Relaxed crystal structures

LaCoB5O10 (P21/c), relaxed in r2SCAN+U:
{"group": "P2_1/c", "cell": {"a": 8.801, "b": 7.631, "c": 12.674, "beta": 131.47}, "sites": [["La", "4e", 0.054, 0.1856, 0.2352], ["Co", "4e", 0.478, 0.5886, 0.8759], ["B", "4e", 0.0962, 0.6723, 0.6103], ["B", "4e", 0.1585, 0.5931, 0.0079], ["B", "4e", 0.2675, 0.0351, 0.0518], ["B", "4e", 0.3581, 0.583, 0.2677], ["B", "4e", 0.4896, 0.183, 0.9161], ["O", "4e", 0.032, 0.7195, 0.9924], ["O", "4e", 0.0836, 0.1085, 0.9145], ["O", "4e", 0.1202, 0.5387, 0.8913], ["O", "4e", 0.2193, 0.7222, 0.2418], ["O", "4e", 0.2268, 0.521, 0.6428], ["O", "4e", 0.3223, 0.535, 0.1392], ["O", "4e", 0.3171, 0.6251, 0.5098], ["O", "4e", 0.3278, 0.0786, 0.8149], ["O", "4e", 0.4383, 0.1538, 0.1274], ["O", "4e", 0.4404, 0.1552, 0.4336]]}

SrCoRuO5 (P21/c), relaxed in r2SCAN+U:
{"group": "P2_1/c", "cell": {"a": 5.684, "b": 8.018, "c": 8.751, "beta": 90.67}, "sites": [["Sr", "4e", 0.0033, 0.1502, 0.3303], ["Co", "4e", 0.4959, 0.0697, 0.6473], ["Ru", "4e", 0.2748, 0.5014, 0.5002], ["O", "4e", 0.0014, 0.143, 0.0467], ["O", "4e", 0.2623, 0.0892, 0.7938], ["O", "4e", 0.2675, 0.5899, 0.7061], ["O", "4e", 0.2869, 0.5071, 0.0017], ["O", "4e", 0.4993, 0.6672, 0.4307]]}

Co5Fe3(PO4)6 (P-1), relaxed in r2SCAN+U:
{"group": "P-1", "cell": {"a": 6.391, "b": 7.948, "c": 9.364, "alpha": 104.13, "beta": 110.16, "gamma": 102.23}, "sites": [["Co", "1a", 0, 0, 0], ["Fe", "1d", 0.5, 0, 0], ["Co", "2i", 0.2824, 0.8038, 0.2829], ["Fe", "2i", 0.0414, 0.7198, 0.5196], ["Co", "2i", 0.3883, 0.458, 0.1185], ["P", "2i", 0.1031, 0.5903, 0.834], ["P", "2i", 0.2382, 0.1386, 0.7709], ["P", "2i", 0.3932, 0.2263, 0.3724], ["O", "2i", 0.0211, 0.1777, 0.6669], ["O", "2i", 0.0625, 0.5526, 0.6526], ["O", "2i", 0.1646, 0.7963, 0.9289], ["O", "2i", 0.1165, 0.5268, 0.1624], ["O", "2i", 0.2306, 0.9394, 0.713], ["O", "2i", 0.2582, 0.1692, 0.9489], ["O", "2i", 0.2368, 0.2497, 0.4627], ["O", "2i", 0.2683, 0.0362, 0.2283], ["O", "2i", 0.3082, 0.5259, 0.9104], ["O", "2i", 0.372, 0.7798, 0.5048], ["O", "2i", 0.4468, 0.374, 0.3051], ["O", "2i", 0.4634, 0.2561, 0.775]]}

Co3Ga4(PO4)6 (P-1), relaxed in r2SCAN+U:
{"group": "P-1", "cell": {"a": 6.273, "b": 7.867, "c": 9.22, "alpha": 104.33, "beta": 108.24, "gamma": 101.93}, "sites": [["Co", "1a", 0, 0, 0], ["Co", "2i", 0.2945, 0.8094, 0.2932], ["Ga", "2i", 0.0503, 0.7253, 0.5321], ["Ga", "2i", 0.3742, 0.4527, 0.1088], ["P", "2i", 0.0967, 0.5965, 0.8327], ["P", "2i", 0.2249, 0.1522, 0.7675], ["P", "2i", 0.3926, 0.2316, 0.3655], ["O", "2i", 0.0133, 0.1933, 0.6561], ["O", "2i", 0.0702, 0.5521, 0.6525], ["O", "2i", 0.1204, 0.791, 0.9166], ["O", "2i", 0.1207, 0.5347, 0.1603], ["O", "2i", 0.2116, 0.9537, 0.7052], ["O", "2i", 0.2208, 0.2025, 0.9412], ["O", "2i", 0.2494, 0.2799, 0.4653], ["O", "2i", 0.2682, 0.0365, 0.237], ["O", "2i", 0.3159, 0.54, 0.9173], ["O", "2i", 0.365, 0.7616, 0.511], ["O", "2i", 0.4455, 0.3688, 0.2818], ["O", "2i", 0.4583, 0.2737, 0.774]]}
